Relaxed point defects in GaAl3Te6 (P1)

Each is one defect in a periodic cell, named by the atoms that it adds and removes. Nearby atoms may have rearranged, and its site needn't be the most stable one. Unless it was free, the lattice is the bulk crystal's, which may come from another functional.

Br in place of one Te atom (Al15BrGa5Te29, charge +1), relaxed in r2SCAN+rVV10:
50
Lattice="-7.4145 -4.2691 -6.9661 10.9447 -6.3009 0.0515 -7.2281 -8.3547 6.7967" pbc="T T T"
Te 1.992 -12.125 -3.668
Te -1.616 -5.836 -3.675
Te -1.498 -10.155 -3.527
Te -5.187 -7.863 -3.497
Te -5.122 -3.853 -3.497
Te 2.12 -7.881 -3.434
Al -4.02 -10.147 -2.762
Al 3.291 -10.163 -2.679
Al -0.436 -7.869 -2.672
Al -7.749 -7.842 -2.745
Al -0.345 -3.875 -2.665
Al 6.865 -7.858 -2.607
Te -0.365 -12.092 -0.261
Te -7.686 -16.132 -0.151
Te -11.248 -9.897 -0.162
Te -3.959 -5.791 -0.25
Te 3.306 -5.803 -0.206
Te -11.143 -14.166 -0.104
Te -3.914 -14.202 -0.087
Br -7.504 -11.868 -0.077
Te -4.002 -9.765 -0.082
Te -7.476 -7.844 -0.078
Te 3.302 -9.824 -0.02
Te -0.177 -7.856 -0.014
Te 7.114 -7.845 0.044
Te -0.327 -3.499 -0.018
Al -5.205 -16.419 0.723
Ga -12.603 -12.05 0.65
Ga 1.984 -12.004 0.732
Al -8.788 -9.981 0.73
Ga -1.602 -5.713 0.727
Ga -5.063 -11.996 0.762
Al 5.816 -10.06 0.806
Al -1.476 -10.047 0.78
Ga 5.661 -5.705 0.777
Al 2.185 -3.754 0.812
Te -1.542 -14.203 3.168
Te -5.206 -7.905 3.193
Te -5.019 -12.205 3.385
Te 2.257 -12.193 3.38
Te -8.729 -9.94 3.36
Te -1.421 -9.912 3.443
Te 2.019 -7.857 3.369
Te -1.387 -5.868 3.403
Te 5.862 -9.908 3.47
Al -3.919 -5.907 4.129
Al -0.271 -12.221 4.158
Al -3.972 -9.883 4.213
Al 3.297 -9.894 4.206
Te 3.435 -14.1 6.605

Br in place of one Te atom (Al15BrGa5Te29, atomic moments summing to 0.6 μB), loosely relaxed in r2SCAN+rVV10:
50
Lattice="-7.4145 -4.2691 -6.9661 10.9447 -6.3009 0.0515 -7.2281 -8.3547 6.7967" pbc="T T T"
Te 1.997 -12.137 -3.621
Te -1.588 -5.82 -3.65
Te -1.457 -10.119 -3.514
Te -5.171 -7.863 -3.492
Te 2.157 -7.875 -3.457
Te -5.112 -3.829 -3.507
Al 3.305 -10.154 -2.681
Al -3.968 -10.125 -2.692
Al -7.723 -7.855 -2.727
Al -0.295 -3.841 -2.679
Al -0.385 -7.837 -2.649
Al 6.866 -7.834 -2.601
Te -3.947 -5.78 -0.255
Te -7.627 -16.108 -0.151
Te -0.341 -12.067 -0.245
Br -7.972 -11.884 -0.175
Te 3.34 -5.797 -0.158
Te -0.46 -16.103 -0.099
Te -3.749 -14.319 -0.084
Te -11.122 -14.166 -0.097
Te -3.938 -9.734 -0.063
Te -7.495 -7.89 -0.061
Te 3.324 -9.83 -0.015
Te -0.102 -7.829 0.011
Te 7.119 -7.826 0.049
Te -0.328 -3.507 -0.017
Ga -12.602 -12.054 0.623
Ga -5.232 -12.081 0.58
Al -5.125 -16.445 0.675
Ga 2.015 -12.017 0.729
Al -8.947 -9.971 0.712
Ga -1.588 -5.719 0.728
Al -1.458 -10.011 0.778
Al 5.841 -10.047 0.797
Ga 5.696 -5.664 0.798
Al 2.186 -3.74 0.813
Te -1.553 -14.17 3.202
Te -5.188 -7.884 3.222
Te -8.754 -9.923 3.346
Te -5.016 -12.17 3.358
Te 2.274 -12.187 3.382
Te -1.414 -9.888 3.447
Te 5.884 -9.887 3.447
Te -1.38 -5.866 3.407
Te 2.048 -7.857 3.484
Al -0.254 -12.187 4.155
Al -3.979 -9.905 4.21
Al -3.916 -5.881 4.151
Al 3.346 -9.92 4.264
Te 3.403 -14.252 6.675

Br in place of one Te atom (Al15BrGa5Te29, charge -1), loosely relaxed in r2SCAN+rVV10:
50
Lattice="-7.4145 -4.2691 -6.9661 10.9447 -6.3009 0.0515 -7.2281 -8.3547 6.7967" pbc="T T T"
Ga -6.141 -3.861 -5.802
Te 2.146 -12.14 -3.616
Te 2.269 -7.954 -3.553
Te -1.518 -5.939 -3.616
Te -1.436 -10.155 -3.478
Te -5.14 -7.86 -3.467
Al 3.813 -10.176 -3.277
Br -4.548 -3.602 -2.962
Al -3.968 -10.141 -2.709
Al -7.684 -7.9 -2.682
Al -0.268 -3.928 -2.662
Al -0.272 -7.929 -2.613
Al 7.192 -7.711 -2.369
Te 3.488 -9.865 -0.389
Te -7.669 -12.079 -0.278
Te -0.387 -12.104 -0.262
Te -7.82 -16.018 -0.158
Te 3.351 -5.819 -0.172
Te -3.913 -14.111 -0.06
Te -4.007 -9.79 -0.06
Te -3.968 -5.859 -0.139
Te -11.456 -14.057 0.018
Te -11.481 -10.051 -0.012
Te -7.6 -7.882 -0.036
Te -0.334 -3.591 -0.008
Te -0.127 -7.902 0.058
Te 7.239 -7.79 0.255
Al -5.298 -16.306 0.598
Ga 2.031 -11.877 0.559
Ga -5.319 -11.973 0.713
Al -8.956 -10.088 0.7
Al -1.507 -10.071 0.788
Al 5.844 -10.043 0.812
Ga -1.612 -5.774 0.811
Ga 5.701 -5.666 0.83
Al 2.189 -3.78 0.83
Te 2.25 -12.059 3.234
Te -5.118 -7.893 3.163
Te 2.179 -7.846 3.245
Te -1.411 -14.267 3.271
Te -8.562 -9.96 3.347
Te -4.97 -12.209 3.378
Te -1.485 -9.923 3.459
Te 5.915 -9.94 3.497
Te -1.377 -5.9 3.478
Al -0.243 -12.166 4.159
Al 3.365 -9.863 4.242
Al -4.046 -9.885 4.323
Al -3.924 -5.942 4.316
Te 3.172 -13.887 6.193

Br in place of one Te atom (Al15BrGa5Te29, charge -3), relaxed in r2SCAN+rVV10:
50
Lattice="-7.4145 -4.2691 -6.9661 10.9447 -6.3009 0.0515 -7.2281 -8.3547 6.7967" pbc="T T T"
Te 2.112 -12.15 -3.638
Te -5.112 -7.779 -3.555
Te -1.5 -5.903 -3.575
Te -1.43 -10.114 -3.469
Te 2.176 -7.991 -3.543
Te -5.145 -12.141 -3.368
Br -5.292 -3.656 -3.215
Al 3.381 -10.181 -2.65
Al -7.615 -7.862 -2.702
Al -0.086 -3.936 -2.728
Al -3.97 -14.29 -2.553
Al -3.911 -9.982 -2.614
Al -0.313 -7.896 -2.57
Te -3.929 -5.655 -0.318
Te -7.709 -12.231 -0.242
Te -0.54 -12.071 -0.232
Te -11.211 -9.668 -0.151
Te -7.836 -15.999 -0.096
Te -11.3 -14.049 -0.082
Te -3.911 -9.257 -0.112
Te 3.283 -5.861 -0.065
Te -0.304 -3.525 -0.081
Te -3.73 -14.715 0.017
Ga -4.965 -12.01 0.015
Te 3.196 -9.846 -0.019
Te -7.466 -7.829 -0.046
Te -0.068 -7.807 0.084
Te 6.973 -7.891 0.293
Al -8.762 -10.13 0.519
Al -5.351 -16.638 0.567
Ga -13.154 -11.761 0.635
Ga 1.87 -12.053 0.653
Al 2.214 -3.681 0.737
Al 5.688 -10.096 0.833
Al -1.554 -9.934 0.756
Ga -1.592 -5.677 0.754
Ga 5.65 -5.641 0.84
Te -4.897 -12.12 3.197
Te -8.815 -10.322 3.15
Te 2.195 -12.091 3.297
Te -5.148 -7.808 3.273
Te -1.298 -14.258 3.432
Te -1.458 -9.793 3.418
Te -1.273 -5.869 3.41
Te 5.921 -9.951 3.467
Al -0.305 -12.038 4.193
Al -4.026 -9.91 4.255
Al -3.802 -5.877 4.257
Al 0.622 -15.256 4.814
Te 2.73 -14.412 6.174

Br in place of one Te atom (Al15BrGa5Te29, charge -2, atomic moments summing to 0.5 μB), relaxed in r2SCAN+rVV10:
50
Lattice="-7.4145 -4.2691 -6.9661 10.9447 -6.3009 0.0515 -7.2281 -8.3547 6.7967" pbc="T T T"
Ga -6.073 -3.847 -5.716
Te 2.054 -12.149 -3.628
Te 2.16 -7.951 -3.553
Te -1.584 -5.895 -3.599
Te -1.478 -10.138 -3.478
Te -5.175 -7.848 -3.483
Al 3.769 -10.187 -3.235
Br -4.239 -3.601 -3.012
Al -4.006 -10.133 -2.725
Al -7.728 -7.862 -2.693
Al -0.278 -3.894 -2.686
Al -0.327 -7.888 -2.639
Al 7.294 -7.721 -2.401
Te 3.518 -9.906 -0.419
Te -7.668 -12.09 -0.258
Te -0.382 -12.115 -0.25
Te 3.326 -5.848 -0.164
Te -7.865 -16.015 -0.134
Te -4.013 -9.786 -0.072
Te -3.961 -5.856 -0.129
Te -11.411 -14.086 -0.016
Te -3.911 -14.127 -0.044
Te -11.43 -10.058 -0.007
Te -7.59 -7.851 -0.05
Te -0.144 -7.904 0.04
Te -0.33 -3.583 -0.019
Te 7.253 -7.776 0.239
Al -5.338 -16.304 0.615
Ga -5.304 -11.979 0.701
Ga 2.029 -11.841 0.651
Al -8.902 -10.055 0.705
Al -1.509 -10.086 0.774
Al 5.852 -10.026 0.788
Ga -1.602 -5.771 0.809
Ga 5.684 -5.683 0.824
Al 2.198 -3.776 0.809
Te -5.056 -7.878 3.16
Te -1.408 -14.306 3.299
Te 2.23 -12.117 3.34
Te -8.432 -9.864 3.339
Te 2.164 -7.873 3.255
Te -4.966 -12.221 3.368
Te -1.476 -9.947 3.446
Te 5.891 -9.95 3.484
Te -1.352 -5.898 3.478
Al -0.268 -12.199 4.199
Al -4.027 -9.903 4.311
Al 3.348 -9.893 4.263
Al -3.888 -5.92 4.324
Te 3.21 -13.857 6.244

Br in place of one Te atom (Al15BrGa5Te29, charge +1), relaxed in HSE06:
50
Lattice="-7.4145 -4.2691 -6.9661 10.9447 -6.3009 0.0515 -7.2281 -8.3547 6.7967" pbc="T T T"
Te 2.005 -12.13 -3.657
Te -1.607 -5.84 -3.661
Te -1.495 -10.146 -3.525
Te -5.185 -7.863 -3.492
Te -5.125 -3.844 -3.494
Te 2.118 -7.877 -3.428
Al -4.016 -10.148 -2.774
Al 3.292 -10.159 -2.685
Al -0.433 -7.87 -2.663
Al -7.742 -7.846 -2.743
Al -0.339 -3.876 -2.667
Al 6.863 -7.856 -2.604
Te -0.364 -12.084 -0.266
Te -3.967 -5.779 -0.255
Te -7.679 -16.156 -0.16
Te -11.251 -9.911 -0.173
Te 3.306 -5.792 -0.211
Te -11.163 -14.177 -0.105
Te -3.923 -14.206 -0.086
Br -7.498 -11.845 -0.061
Te -3.995 -9.774 -0.096
Te -7.485 -7.847 -0.078
Te 3.309 -9.844 -0.029
Te -0.191 -7.856 -0.009
Te 7.109 -7.852 0.046
Te -0.321 -3.51 -0.025
Al -5.207 -16.419 0.731
Ga -12.611 -12.053 0.652
Ga 1.979 -12.003 0.737
Al -8.802 -9.974 0.736
Ga -1.613 -5.707 0.719
Ga -5.051 -11.995 0.762
Al 5.814 -10.059 0.812
Al -1.476 -10.049 0.777
Ga 5.656 -5.712 0.775
Al 2.182 -3.761 0.818
Te -1.533 -14.2 3.176
Te -5.191 -7.903 3.199
Te -5.018 -12.203 3.383
Te 2.257 -12.186 3.388
Te -8.734 -9.947 3.365
Te -1.427 -9.917 3.435
Te 2.03 -7.859 3.366
Te -1.389 -5.856 3.392
Te 5.858 -9.904 3.475
Al -3.916 -5.901 4.121
Al -0.268 -12.217 4.151
Al -3.971 -9.886 4.213
Al 3.3 -9.894 4.207
Te 3.434 -14.084 6.601

Br in place of one Te atom (Al15BrGa5Te29, atomic moments summing to 0.6 μB), relaxed in HSE06:
50
Lattice="-7.4145 -4.2691 -6.9661 10.9447 -6.3009 0.0515 -7.2281 -8.3547 6.7967" pbc="T T T"
Te 2.017 -12.139 -3.629
Te -1.571 -5.823 -3.649
Te -1.461 -10.122 -3.515
Te -5.173 -7.88 -3.494
Te 2.147 -7.879 -3.457
Te -5.118 -3.826 -3.51
Al 3.305 -10.152 -2.692
Al -3.972 -10.141 -2.708
Al -7.721 -7.858 -2.729
Al -0.393 -7.848 -2.651
Al -0.287 -3.846 -2.678
Al 6.874 -7.843 -2.604
Te -0.337 -12.064 -0.253
Te -3.962 -5.777 -0.266
Te -7.624 -16.136 -0.162
Br -7.984 -11.857 -0.207
Te 3.336 -5.797 -0.163
Te -0.479 -16.101 -0.107
Te -3.749 -14.326 -0.088
Te -11.144 -14.167 -0.091
Te -3.942 -9.76 -0.082
Te -7.518 -7.894 -0.064
Te 3.326 -9.845 -0.033
Te -0.136 -7.83 0.004
Te 7.113 -7.835 0.044
Te -0.324 -3.512 -0.024
Ga -5.218 -12.096 0.618
Ga -12.62 -12.049 0.622
Al -5.127 -16.443 0.678
Ga 2.01 -12.016 0.734
Al -8.969 -9.972 0.703
Ga -1.609 -5.709 0.717
Al -1.467 -10.02 0.767
Al 5.834 -10.05 0.797
Ga 5.69 -5.675 0.794
Al 2.183 -3.748 0.812
Te -1.543 -14.181 3.207
Te -5.169 -7.891 3.22
Te -8.753 -9.938 3.337
Te -5.001 -12.175 3.391
Te 2.273 -12.192 3.386
Te -1.418 -9.904 3.433
Te 5.874 -9.894 3.448
Te -1.392 -5.852 3.392
Te 2.065 -7.872 3.459
Al -0.251 -12.194 4.147
Al -3.92 -5.879 4.148
Al -3.971 -9.904 4.22
Al 3.342 -9.927 4.263
Te 3.39 -14.243 6.666

Br in place of one Te atom (Al15BrGa5Te29, charge -1), relaxed in HSE06:
50
Lattice="-7.4145 -4.2691 -6.9661 10.9447 -6.3009 0.0515 -7.2281 -8.3547 6.7967" pbc="T T T"
Te -1.482 -5.8 -3.658
Te 2.047 -12.156 -3.607
Te -1.421 -10.11 -3.503
Te -5.145 -7.89 -3.49
Te 2.193 -7.873 -3.463
Te -5.094 -3.831 -3.515
Al 3.331 -10.151 -2.699
Al -7.683 -7.879 -2.729
Al -0.164 -3.842 -2.674
Al -3.925 -10.143 -2.647
Al 6.931 -7.863 -2.608
Al -0.339 -7.839 -2.649
Br -8.549 -11.911 -0.531
Te -3.977 -5.796 -0.283
Te -7.601 -16.144 -0.168
Te -0.286 -12.08 -0.248
Te -0.618 -15.988 -0.084
Te -11.176 -14.187 -0.052
Te -3.866 -14.21 -0.058
Te -3.845 -9.771 -0.064
Te -7.522 -7.974 -0.059
Te 3.359 -5.842 -0.115
Te 3.363 -9.878 -0.033
Te -0.085 -7.801 0.008
Te 7.131 -7.839 0.048
Te -0.321 -3.52 -0.023
Ga -12.617 -12.021 0.607
Ga -5.705 -11.973 0.618
Al -9.087 -10.008 0.635
Al -5.079 -16.394 0.65
Ga 2.057 -12.055 0.746
Ga -1.619 -5.713 0.694
Al 5.867 -10.057 0.806
Al -1.413 -10.015 0.752
Ga 5.717 -5.668 0.812
Al 2.178 -3.779 0.817
Te -1.5 -14.198 3.225
Te -8.716 -9.979 3.266
Te -5.124 -7.899 3.261
Te 2.318 -12.199 3.403
Te -1.372 -9.908 3.428
Te 2.108 -7.845 3.438
Te -1.406 -5.833 3.361
Te -4.892 -12.186 3.476
Te 5.862 -9.889 3.453
Al -0.214 -12.195 4.14
Al -3.925 -5.859 4.188
Al -3.926 -9.925 4.254
Al 3.326 -9.908 4.317
Te 3.377 -14.257 6.697
